Relaxed structures: YSb on GaAs(110)

The contact is strained to fit the semiconductor's face, in one or more orientations, and the learned potential PET-MAD chose the terminations. DFT then relaxed each cell, with the semiconductor's middle held.

A periodic cell with two interfaces (As51Ga46Sb20Y25), relaxed in r2SCAN:
142
Lattice="-8.0194 0 0 -4.0097 -11.3412 0 -2.0506 1.2163 39.8432" pbc="T T T"
Ga -10.024 -8.506 0
Ga -6.015 -8.506 0
As -8.019 -7.088 0
As -4.01 -7.088 0
Ga -6.015 -2.835 0
Ga -2.005 -2.835 0
As -8.019 -1.418 0
As -4.01 -1.418 0
As -10.024 -9.924 2.005
As -6.015 -9.924 2.005
Ga -8.019 -5.671 2.005
Ga -4.01 -5.671 2.005
As -6.015 -4.253 2.005
As -2.005 -4.253 2.005
Ga -8.019 0 2.005
Ga -4.01 0 2.005
Ga -10.024 -8.506 4.01
Ga -6.015 -8.506 4.01
As -8.019 -7.088 4.01
As -4.01 -7.088 4.01
Ga -6.015 -2.835 4.01
Ga -2.005 -2.835 4.01
As -8.019 -1.418 4.01
As -4.01 -1.418 4.01
As -10.024 -9.924 6.015
As -6.015 -9.924 6.015
Ga -8.019 -5.671 6.015
Ga -4.01 -5.671 6.015
As -6.015 -4.253 6.015
As -2.005 -4.253 6.015
Ga -8.019 0 6.015
Ga -4.01 0 6.015
As -3.964 -1.54 7.93
Ga -6.019 -8.482 8.046
Ga -10.008 -8.425 7.986
As -7.998 -7.041 8.044
As -4.025 -7.021 8.033
Ga -6.029 -2.837 8.019
As -8.026 -1.458 7.993
Ga -1.95 -2.953 8.133
Ga -4.009 0.019 9.74
Ga -8.001 0.194 9.765
As -9.95 -9.82 9.936
As -6.053 -9.88 10.01
Ga -8.097 -5.702 10.112
Ga -3.943 -5.598 10.058
As -6.119 -4.192 10.236
As -9.989 -4.156 10.376
As -4.096 -1.428 11.734
As -4.049 -7.269 11.791
As -8.023 -0.607 12.04
Ga -6.31 -2.316 12.059
As -7.764 -7.665 12.244
Y -9.486 -10.512 12.654
Y -5.5 -9.374 12.873
Y -5.726 -5.351 12.961
Y -1.885 -2.461 13.052
Y -10.101 -6.885 13.577
Sb -7.04 -2.831 14.675
Sb -3.089 -0.086 14.849
Sb -7.194 -7.155 14.918
Sb -3.282 -4.585 14.915
Sb -11.154 -9.282 15.009
Y -8.516 -0.242 16.545
Y -8.529 -4.744 16.585
Y -4.516 -2.353 16.568
Y -8.498 -9.385 16.661
Y -4.473 -7.005 16.697
Sb -5.809 -9.285 18.308
Sb -9.832 -7.012 18.329
Sb -5.851 -4.721 18.285
Sb -9.846 -2.476 18.267
Sb -5.88 -0.226 18.325
Y -7.167 -7.012 20.029
Y -3.167 -4.738 20.046
Y -11.189 -9.289 20.076
Y -7.211 -2.463 20.053
Y -3.142 -0.208 20.071
Sb -8.532 -4.733 21.735
Sb -4.53 -2.443 21.728
Sb -8.503 -9.303 21.765
Sb -4.517 -7.025 21.759
Sb -8.509 -0.189 21.779
Y -5.868 -4.758 23.434
Y -9.884 -6.995 23.456
Y -9.905 -2.447 23.493
Y -5.766 -0.188 23.532
Y -5.856 -9.293 23.574
Sb -7.207 -7.023 25.076
Sb -3.23 -4.686 25.094
Sb -7.267 -2.384 25.103
Sb -11.216 -9.313 25.197
Sb -3.044 -0.271 25.494
Y -8.537 -4.662 26.747
Y -4.296 -7.067 26.973
Y -4.925 -2.877 27.006
Y -8.747 -8.788 27.066
Y -8.219 -0.237 27.155
As -6.104 -5.294 27.847
As -5.574 -0.096 27.98
As -9.968 -6.427 28.241
Ga -3.185 -0.577 28.384
As -12.184 -8.798 29.548
As -8.116 -2.785 29.569
As -3.803 -2.887 29.73
As -8.049 -8.695 29.83
Ga -6.128 -10.216 29.947
Ga -9.932 -4.516 29.852
Ga -6.074 -4.152 29.912
Ga -10.092 -10.106 29.982
Ga -12.11 -7.36 31.687
Ga -8.032 -7.257 31.801
As -10.08 -5.908 31.846
As -6.027 -5.795 31.782
Ga -8.118 -1.664 31.785
Ga -4.041 -1.605 31.845
As -6.1 -0.26 31.883
As -10.066 -0.237 31.932
Ga -10.07 -10.125 33.829
Ga -6.06 -10.125 33.829
As -12.075 -8.707 33.829
As -8.065 -8.707 33.829
Ga -10.07 -4.454 33.829
Ga -6.06 -4.454 33.829
As -8.065 -3.037 33.829
As -4.056 -3.037 33.829
Ga -12.075 -7.29 35.833
Ga -8.065 -7.29 35.833
As -10.07 -5.872 35.833
As -6.06 -5.872 35.833
Ga -8.065 -1.619 35.833
Ga -4.056 -1.619 35.833
As -10.07 -0.201 35.833
As -6.06 -0.201 35.833
Ga -10.07 -10.125 37.838
Ga -6.06 -10.125 37.838
As -12.075 -8.707 37.838
As -8.065 -8.707 37.838
Ga -10.07 -4.454 37.838
Ga -6.06 -4.454 37.838
As -8.065 -3.037 37.838
As -4.056 -3.037 37.838

A periodic cell with two interfaces (As53Ga49Sb16Y22), relaxed in r2SCAN:
140
Lattice="8.0194 0 0 0 11.3412 0 -3.792 3.1602 38.7688" pbc="T T T"
Ga 2.005 2.835 0
Ga 6.015 2.835 0
As 0 4.253 0
As 4.01 4.253 0
Ga 2.005 8.506 0
Ga 6.015 8.506 0
As 0 9.924 0
As 4.01 9.924 0
As 2.005 1.418 2.005
As 6.015 1.418 2.005
Ga 0 5.671 2.005
Ga 4.01 5.671 2.005
As 2.005 7.088 2.005
As 6.015 7.088 2.005
Ga 0 11.341 2.005
Ga 4.01 11.341 2.005
Ga 2.005 2.835 4.01
Ga 6.015 2.835 4.01
As 0 4.253 4.01
As 4.01 4.253 4.01
Ga 2.005 8.506 4.01
Ga 6.015 8.506 4.01
As 0 9.924 4.01
As 4.01 9.924 4.01
As 2.005 1.418 6.015
As 6.015 1.418 6.015
Ga 0 5.671 6.015
Ga 4.01 5.671 6.015
As 2.005 7.088 6.015
As 6.015 7.088 6.015
Ga 0 11.341 6.015
Ga 4.01 11.341 6.015
Ga 1.991 2.92 7.947
As 4.01 9.815 7.948
As -0.046 4.26 8.04
As 4.007 4.297 7.995
Ga 1.937 8.498 8.005
Ga 5.98 2.811 8.057
Ga 6.053 8.427 8.089
As -0.03 9.946 8.08
Ga 4.013 11.395 9.754
As 2.022 1.505 9.872
Ga 4.099 5.687 10.018
Ga -0.005 11.481 10.05
As 5.969 1.491 10.119
As 1.889 6.996 10.109
Ga -0.223 5.5 10.169
As 6.017 7.184 10.226
Ga 1.843 9.105 11.35
As 4.039 4.249 11.942
As 3.945 10.087 11.867
Ga 1.855 2.697 12.055
As -0.252 4.036 12.271
As 0.285 10.589 12.392
Y 4.422 1.522 12.613
Y 6.267 8.728 12.772
Y 1.936 5.798 12.972
As 4.154 7.327 14.152
Y 5.744 5.046 14.306
Y 0.447 1.834 14.534
Y 2.692 9.654 14.495
Sb 0.161 7.405 14.808
Sb 5.714 11.234 14.803
Sb 2.993 3.581 15.019
Sb -1.036 3.556 16.721
Sb 4.213 7.436 16.799
Sb 1.527 11.274 16.777
Y 4.315 1.692 16.881
Y 1.53 5.478 16.901
Y -1.102 9.358 16.893
Y 5.607 5.433 18.842
Y 0.204 1.761 18.942
Y 2.834 9.368 18.879
Sb 2.943 3.545 18.987
Sb 0.195 7.424 18.958
Sb 5.561 11.186 19.052
Y 1.648 5.481 20.941
Sb 4.255 7.372 20.91
Sb -1.138 3.652 21.017
Sb 1.52 11.221 21.032
Y -1.197 9.291 21.11
Y 4.267 13.064 21.176
Sb 0.205 7.295 22.99
Y 2.777 9.169 22.964
Y 0.483 2.057 23.071
Sb 3.066 3.693 23.163
Y 5.631 5.428 23.378
Sb 5.379 11.001 23.575
Y 1.664 5.552 25.045
As 4.018 7.523 25.015
As -0.591 3.724 25.09
Sb 0.916 10.995 25.061
Y -1.225 8.629 25.25
Y -1.49 12.573 26.222
Y 3.658 10.278 26.34
Ga -1.427 5.709 26.459
As 3.852 13.21 26.605
As 0.577 7.32 26.966
Ga 1.597 12.472 27.242
Ga 3.084 7.07 27.331
As -1.91 10.264 28.414
As 2.499 4.741 28.544
Ga 0.505 3.087 28.59
As -1.597 4.458 28.622
Ga 4.341 3.104 28.664
Ga 0.13 8.866 28.8
As 2.085 10.383 28.822
Ga 4.089 8.757 28.902
Ga -1.703 5.9 30.678
Ga 2.248 5.967 30.697
Ga -1.79 11.643 30.665
As 0.231 13.127 30.731
As 4.253 13.102 30.731
As 4.287 7.348 30.836
As 0.229 7.407 30.765
Ga 2.224 11.734 30.834
Ga 0.218 3.16 32.754
Ga 4.227 3.16 32.754
As -1.787 4.578 32.754
As 2.223 4.578 32.754
Ga 0.218 8.831 32.754
Ga 4.227 8.831 32.754
As -1.787 10.248 32.754
As 2.223 10.248 32.754
Ga -1.787 5.995 34.759
Ga 2.223 5.995 34.759
As 0.218 7.413 34.759
As 4.227 7.413 34.759
Ga -1.787 11.666 34.759
Ga 2.223 11.666 34.759
As 0.218 13.084 34.759
As 4.227 13.084 34.759
Ga 0.218 3.16 36.764
Ga 4.227 3.16 36.764
As -1.787 4.578 36.764
As 2.223 4.578 36.764
Ga 0.218 8.831 36.764
Ga 4.227 8.831 36.764
As -1.787 10.248 36.764
As 2.223 10.248 36.764

A periodic cell with two interfaces (As70Ga68Sb29Y32), relaxed in r2SCAN:
199
Lattice="-8.0194 5.6706 0 -4.0097 -11.3412 0 -0.637 0.7285 43.979" pbc="T T T"
Ga -6.015 -8.506 0
As -8.019 -7.088 0
As -4.01 -7.088 0
Ga -10.024 -2.835 0
Ga -6.015 -2.835 0
Ga -2.005 -2.835 0
As -8.019 -1.418 0
As -4.01 -1.418 0
Ga -6.015 2.835 0
As -8.019 4.253 0
Ga -8.019 -5.671 2.005
Ga -4.01 -5.671 2.005
As -10.024 -4.253 2.005
As -6.015 -4.253 2.005
As -2.005 -4.253 2.005
Ga -8.019 0 2.005
Ga -4.01 0 2.005
As -6.015 1.418 2.005
As -2.005 1.418 2.005
Ga -8.019 5.671 2.005
Ga -6.015 -8.506 4.01
As -8.019 -7.088 4.01
As -4.01 -7.088 4.01
Ga -10.024 -2.835 4.01
Ga -6.015 -2.835 4.01
Ga -2.005 -2.835 4.01
As -8.019 -1.418 4.01
As -4.01 -1.418 4.01
Ga -6.015 2.835 4.01
As -8.019 4.253 4.01
Ga -8.019 -5.671 6.015
Ga -4.01 -5.671 6.015
As -10.024 -4.253 6.015
As -6.015 -4.253 6.015
As -2.005 -4.253 6.015
Ga -8.019 0 6.015
Ga -4.01 0 6.015
As -6.015 1.418 6.015
As -2.005 1.418 6.015
Ga -8.019 5.671 6.015
Ga -6.014 -8.509 8.01
As -8.017 -7.096 7.979
As -4.019 -7.071 8.039
Ga -1.992 -2.854 8.03
Ga -10.028 -2.819 8.02
Ga -6.013 -2.826 8.04
As -4 -1.438 8.007
Ga -6.01 2.827 8.008
As -8.007 4.237 7.996
As -8.022 -1.404 8.062
Ga -8 -5.614 9.91
As -10.008 -4.221 10.029
Ga -4.031 -0.07 10.033
As -6.01 1.375 9.99
As -2.018 1.358 9.966
Ga -8.004 5.685 9.962
Ga -4.004 -5.641 10.054
As -6.009 -4.214 10.09
As -1.991 -4.244 10.065
Ga -8.018 -0.036 10.135
As -7.891 -7.046 11.829
Ga -5.965 -8.549 11.924
Ga -5.907 2.87 11.886
As -7.997 4.212 11.936
As -3.987 -7.128 12.006
Ga -2.097 -2.779 12.043
Ga -10.002 -2.856 12.1
As -4.092 -1.382 12.117
Ga -6.053 -2.908 12.221
As -8 -1.382 12.27
Ga -12.07 -5.329 13.526
As -6.035 -9.798 14.021
Ga -3.994 -5.772 14.043
As -2.174 -4.125 14.076
Ga -8.032 0.436 14.066
As -5.987 1.831 14.101
As -10.029 -4.165 14.175
Ga -4.011 0.019 14.19
As -6.224 -4.696 14.268
Y -8.773 -6.742 14.386
Y -4.629 -9.937 16.648
Sb -3.646 -7.063 16.616
Sb -5.667 -3.302 16.566
Y -8.835 -2.722 16.648
Sb -1.567 -1.427 16.83
Sb -7.716 0.111 16.846
Y -2.564 -4.238 16.91
Sb -3.649 2.456 16.935
Y -4.571 -0.462 16.968
Y -6.752 2.999 17.025
Sb -9.667 -5.551 17.128
Y -6.543 -6.143 17.16
Sb -4.634 -10.003 19.925
Y -3.617 -7.193 19.943
Sb -8.67 -2.53 19.897
Sb -2.658 -4.345 20.008
Y -1.625 -1.504 19.951
Sb -4.653 -0.591 20.006
Y -7.697 0.309 20.001
Y -3.625 2.268 20.016
Sb -6.615 -6.237 20.136
Y -9.688 -5.343 20.125
Y -5.657 -3.418 20.06
Sb -6.674 3.129 20.08
Y -4.639 -10.047 23.069
Sb -3.634 -7.213 23.081
Y -2.646 -4.376 23.12
Sb -5.653 -3.411 23.145
Y -8.675 -2.495 23.085
Sb -1.648 -1.539 23.089
Y -4.643 -0.583 23.116
Sb -7.671 0.337 23.131
Sb -3.638 2.254 23.11
Y -6.656 3.177 23.134
Y -6.639 -6.255 23.195
Sb -9.655 -5.336 23.205
Sb -4.631 -10.083 26.196
Y -3.642 -7.255 26.201
Sb -2.666 -4.401 26.245
Sb -8.642 -2.491 26.223
Y -1.659 -1.556 26.168
Sb -4.663 -0.561 26.205
Y -7.675 0.328 26.224
Y -3.607 2.264 26.192
Sb -6.608 -6.234 26.283
Y -9.637 -5.329 26.33
Y -5.664 -3.392 26.277
Sb -6.652 3.163 26.257
Sb -3.515 2.32 29.246
Y -4.429 -10.118 29.318
Sb -3.611 -7.216 29.313
As -9.568 -5.202 29.256
Y -2.635 -4.392 29.277
Y -8.687 -2.485 29.312
Sb -1.639 -1.592 29.252
Y -4.55 -0.497 29.277
Y -6.517 3.397 29.277
Y -6.651 -6.155 29.4
Sb -7.606 0.514 29.524
Sb -5.645 -3.319 29.597
Ga -10 -6.332 31.712
As -8.462 -0.788 31.724
Ga -4.084 -8.359 31.951
Ga -6.306 -1.971 32.017
Ga -2.293 -1.654 32.01
As -8.441 5.693 32.008
As -5.8 -6.626 32.143
As -4.421 -0.391 32.13
Y -4.129 2.766 32.161
Ga -8.848 -5 33.624
As -2.626 -3.602 33.661
Ga -4.839 -5.061 33.816
Ga -8.514 0.766 33.793
As -6.753 -3.538 33.855
As -6.517 2.225 33.854
As -10.673 -3.277 33.952
Ga -4.511 -10.496 34.282
As -2.614 2.017 34.311
Ga -4.663 0.675 34.363
Ga -2.609 -2.241 35.843
As -8.687 -6.249 35.869
Ga -6.743 -2.174 35.925
As -8.635 -0.612 35.89
Ga -6.575 3.524 35.938
Ga -6.694 -7.675 36.037
As -4.659 -6.297 35.951
Ga -10.657 -1.991 36.001
As -8.619 4.869 36.025
As -4.664 -0.901 36.109
Ga -4.647 -10.613 37.964
As -6.652 -9.195 37.964
Ga -8.656 -4.942 37.964
Ga -4.647 -4.942 37.964
As -10.661 -3.524 37.964
As -6.652 -3.524 37.964
As -2.642 -3.524 37.964
Ga -8.656 0.729 37.964
Ga -4.647 0.729 37.964
As -6.652 2.146 37.964
Ga -6.652 -7.777 39.969
As -8.656 -6.36 39.969
As -4.647 -6.36 39.969
Ga -10.661 -2.107 39.969
Ga -6.652 -2.107 39.969
Ga -2.642 -2.107 39.969
As -8.656 -0.689 39.969
As -4.647 -0.689 39.969
Ga -6.652 3.564 39.969
As -8.656 4.981 39.969
Ga -4.647 -10.613 41.974
As -6.652 -9.195 41.974
Ga -8.656 -4.942 41.974
Ga -4.647 -4.942 41.974
As -10.661 -3.524 41.974
As -6.652 -3.524 41.974
As -2.642 -3.524 41.974
Ga -8.656 0.729 41.974
Ga -4.647 0.729 41.974
As -6.652 2.146 41.974
